Relaxed point defects in KYS2 (R-3m)

Each is one defect in a periodic cell, named by the atoms that it adds and removes. Nearby atoms may have rearranged, and its site needn't be the most stable one. Unless it was free, the lattice is the bulk crystal's, which may come from another functional.

One Y vacancy (K12S24Y11, charge -3), relaxed in r2SCAN:
47
Lattice="-8.087 2.3345 -7.3149 -2.0217 -8.1708 -7.3149 -10.1087 1.1673 7.3149" pbc="T T T"
Y -10.111 -3.502 -10.977
S -10.111 -5.843 -9.479
S -6.098 -5.833 -9.509
S -8.096 -2.37 -9.51
S -12.09 -2.337 -9.494
K -16.216 -4.654 -7.405
K -4.112 -4.668 -7.311
K -6.094 -1.235 -7.311
K -14.066 -1.121 -7.293
K -10.077 -1.107 -7.325
K -12.082 -4.694 -7.232
K -8.149 -4.71 -7.233
S -7.91 -7.094 -5.219
S -18.19 -3.503 -5.159
S -14.169 -3.501 -5.181
S -10.094 -3.313 -5.219
S -4.01 -7.016 -5.129
S -6.063 -3.505 -5.138
S -12.118 0.005 -5.104
S -8.075 0.028 -5.13
Y -14.054 -5.834 -3.683
Y -12.082 -2.418 -3.662
Y -16.166 -2.336 -3.663
Y -4.042 -2.34 -3.662
Y -14.198 1.244 -3.661
Y -10.112 1.158 -3.66
Y -6.062 1.16 -3.662
Y -6.16 -5.848 -3.639
Y -8.141 -2.419 -3.639
S -14.162 -1.179 -2.219
S -2.023 -1.174 -2.185
S -6.043 -1.138 -2.181
S -12.303 -4.587 -2.104
S -7.904 -4.568 -2.076
S -10.103 -1.153 -2.141
S -16.185 2.136 -2.103
S -12.11 2.324 -2.143
K -12.064 -6.972 -0.091
K -10.112 -3.557 -0.091
K -12.215 -0.054 -0.029
K -3.973 -0.01 -0.013
K -8.08 0.045 0.083
S -8.091 -2.358 2.135
S -10.289 1.059 2.067
S -12.147 -2.371 2.172
S -14.19 1.162 2.172
Y -10.051 -1.09 3.632

One interstitial S atom (K12S25Y12, charge -2), loosely relaxed in r2SCAN:
49
Lattice="-8.087 2.3345 -7.3149 -2.0217 -8.1708 -7.3149 -10.1087 1.1673 7.3149" pbc="T T T"
K -10.069 -5.812 -14.568
Y -10.13 -3.564 -10.842
S -6.068 -5.834 -9.462
S -8.086 -2.34 -9.462
S -10.214 -5.9 -9.362
S -12.132 -2.297 -9.45
K -16.202 -4.65 -7.286
K -8.112 -4.685 -7.271
K -4.068 -4.728 -7.332
K -12.151 -4.624 -7.285
K -10.105 -1.166 -7.292
K -6.132 -1.159 -7.331
K -14.11 -1.144 -7.291
S -14.166 -3.519 -5.15
S -6.046 -3.491 -5.164
S -4.061 -7.069 -5.101
S -8.003 -6.984 -5.104
S -10.051 -3.441 -5.102
S -12.156 -0.014 -5.109
S -8.153 0.018 -5.099
S -18.223 -3.516 -5.049
Y -3.914 -2.26 -3.797
Y -14.135 -5.947 -3.749
Y -12.136 -2.386 -3.681
Y -14.201 1.19 -3.681
Y -6.006 -5.795 -3.647
Y -16.22 -2.362 -3.65
Y -8.021 -2.306 -3.647
Y -10.124 1.16 -3.647
Y -10.006 -5.778 -3.533
Y -6.127 1.179 -3.529
S -12.123 -4.658 -2.156
S -14.208 -1.199 -2.237
S -10.083 -1.223 -2.198
S -16.161 2.335 -2.153
S -12.168 2.385 -2.197
S -7.971 -4.603 -2.109
S -6.033 -1.189 -2.135
S -1.991 -1.15 -1.954
K -12.178 -0.025 -0.5
K -10.108 -3.532 0.029
K -8.057 -0.042 0.03
K -4.04 0.001 0.022
S -12.177 -2.803 2.156
S -8.108 -2.34 2.165
S -12.079 0.03 2.208
S -14.581 1.362 2.152
S -9.647 1.432 2.164
Y -10.195 -1.095 3.566

One interstitial K atom (K13S24Y12, charge +1), relaxed in r2SCAN:
49
Lattice="-8.087 2.3345 -7.3149 -2.0217 -8.1708 -7.3149 -10.1087 1.1673 7.3149" pbc="T T T"
Y -10.118 -3.53 -10.961
S -10.125 -5.847 -9.473
S -6.085 -5.842 -9.531
S -12.132 -2.346 -9.468
S -8.102 -2.349 -9.53
K -4.059 -5.168 -7.406
K -6.5 -0.93 -7.406
K -20.198 -4.659 -7.313
K -16.178 -4.664 -7.326
K -8.081 -4.666 -7.334
K -12.099 -4.62 -7.312
K -14.178 -1.182 -7.303
K -10.153 -1.176 -7.303
S -8.066 -6.978 -5.162
S -18.228 -3.52 -5.159
S -14.153 -3.526 -5.171
S -10.077 -3.497 -5.162
S -12.129 0.002 -5.159
S -4.053 -7.045 -5.103
S -6.064 -3.501 -5.113
S -8.126 0.013 -5.103
Y -14.137 -5.825 -3.677
Y -10.068 -5.813 -3.664
Y -16.2 -2.349 -3.725
Y -12.114 -2.348 -3.713
Y -14.157 1.189 -3.713
Y -10.128 1.156 -3.651
Y -6.072 -5.838 -3.647
Y -8.093 -2.34 -3.647
Y -6.094 1.174 -3.648
Y -4.034 -2.329 -3.494
S -14.163 -1.173 -2.349
S -12.106 -4.667 -2.205
S -8.073 -4.661 -2.17
S -10.107 -1.193 -2.191
S -6.076 -1.163 -2.155
S -12.152 2.349 -2.192
S -16.16 2.356 -2.205
S -1.99 -1.149 -2.146
K -11.686 0.258 -0.079
K -10.107 -3.509 -0.011
K -8.028 0.002 0.003
K -4.073 -0.035 0.01
K -14.139 -1.162 0.468
S -8.109 -2.323 2.144
S -12.123 -2.344 2.208
S -14.156 1.177 2.206
S -10.059 1.197 2.206
Y -10.09 -1.159 3.639

One interstitial Y atom (K12S24Y13, charge +3), loosely relaxed in r2SCAN:
49
Lattice="-8.087 2.3345 -7.3149 -2.0217 -8.1708 -7.3149 -10.1087 1.1673 7.3149" pbc="T T T"
Y -10.142 -3.587 -10.984
S -6.108 -5.925 -9.596
S -8.184 -2.328 -9.595
S -10.145 -5.856 -9.492
S -12.129 -2.363 -9.492
K -4.091 -5.31 -7.504
K -6.644 -0.887 -7.505
K -8.105 -4.679 -7.377
K -16.159 -4.614 -7.35
K -20.178 -4.646 -7.308
K -12.104 -4.588 -7.293
K -14.198 -1.194 -7.271
K -10.194 -1.176 -7.272
S -5.943 -3.43 -5.277
S -8.05 -6.992 -5.156
S -18.215 -3.513 -5.163
S -10.08 -3.476 -5.156
S -4.059 -7.062 -5.123
S -14.161 -3.48 -5.087
S -12.193 -0.035 -5.073
S -8.145 0.015 -5.124
Y -6.057 -5.867 -3.672
Y -14.075 -5.811 -3.691
Y -10.037 -5.795 -3.685
Y -16.251 -2.379 -3.673
Y -12.085 -2.367 -3.656
Y -8.11 -2.312 -3.671
Y -10.144 1.146 -3.671
Y -14.159 1.222 -3.656
Y -6.157 1.181 -3.67
Y -4.017 -2.32 -3.311
S -12.08 -4.691 -2.212
S -8.018 -4.63 -2.24
S -10.067 -1.205 -2.202
S -6.088 -1.151 -2.178
S -16.168 2.389 -2.212
S -12.141 2.39 -2.203
S -1.963 -1.134 -2.148
S -14.175 -1.181 -1.932
K -11.56 0.33 -0.161
K -10.054 -3.516 -0.035
K -4.093 -0.071 0.042
K -8.003 -0.018 0.022
Y -14.136 -1.158 0.715
S -12.228 -2.272 2.059
S -14.147 1.051 2.059
S -8.073 -2.354 2.228
S -10.038 1.208 2.193
Y -10.049 -1.114 3.624

Y in place of one K atom (K11S24Y13, charge +2), relaxed in r2SCAN:
48
Lattice="-8.087 2.3345 -7.3149 -2.0217 -8.1708 -7.3149 -10.1087 1.1673 7.3149" pbc="T T T"
Y -10.104 -3.499 -11.054
S -10.112 -5.841 -9.603
S -12.133 -2.389 -9.563
S -6.128 -5.809 -9.542
S -8.096 -2.405 -9.543
K -16.034 -4.681 -7.304
K -12.11 -4.707 -7.316
K -8.138 -4.699 -7.334
K -4.092 -4.588 -7.315
K -10.17 -1.294 -7.325
K -6.019 -1.25 -7.317
S -3.914 -7.085 -5.422
S -18.322 -3.574 -5.428
S -8.092 0.148 -5.417
S -8.143 -7.022 -5.071
S -14.105 -3.527 -5.066
S -10.153 -3.544 -5.073
S -6.069 -3.503 -5.146
S -12.167 -0.021 -5.134
Y -6.1 -5.826 -3.686
Y -8.099 -2.373 -3.686
Y -16.143 -2.316 -3.669
Y -10.1 1.174 -3.744
Y -6.057 1.172 -3.74
Y -14.16 -5.844 -3.579
Y -10.122 -5.845 -3.574
Y -4.079 -2.358 -3.649
Y -12.12 -2.297 -3.633
Y -14.116 1.155 -3.632
S -6.114 -1.144 -2.251
S -8.053 -4.653 -2.187
S -14.15 -1.169 -2.173
S -10.065 -1.127 -2.246
S -12.076 2.352 -2.246
S -12.128 -4.821 -1.897
S -1.894 -1.096 -1.888
S -16.302 2.412 -1.897
K -6.067 -3.503 -0.003
K -10.048 -3.376 0.007
K -12.08 0.028 0.014
K -8.109 0.035 -0.001
K -4.185 0.01 -0.012
S -12.123 -2.266 2.225
S -8.085 -2.283 2.246
S -14.089 1.135 2.225
S -10.107 1.168 2.284
Y -10.116 -1.172 3.735
Y -10.109 1.165 7.311
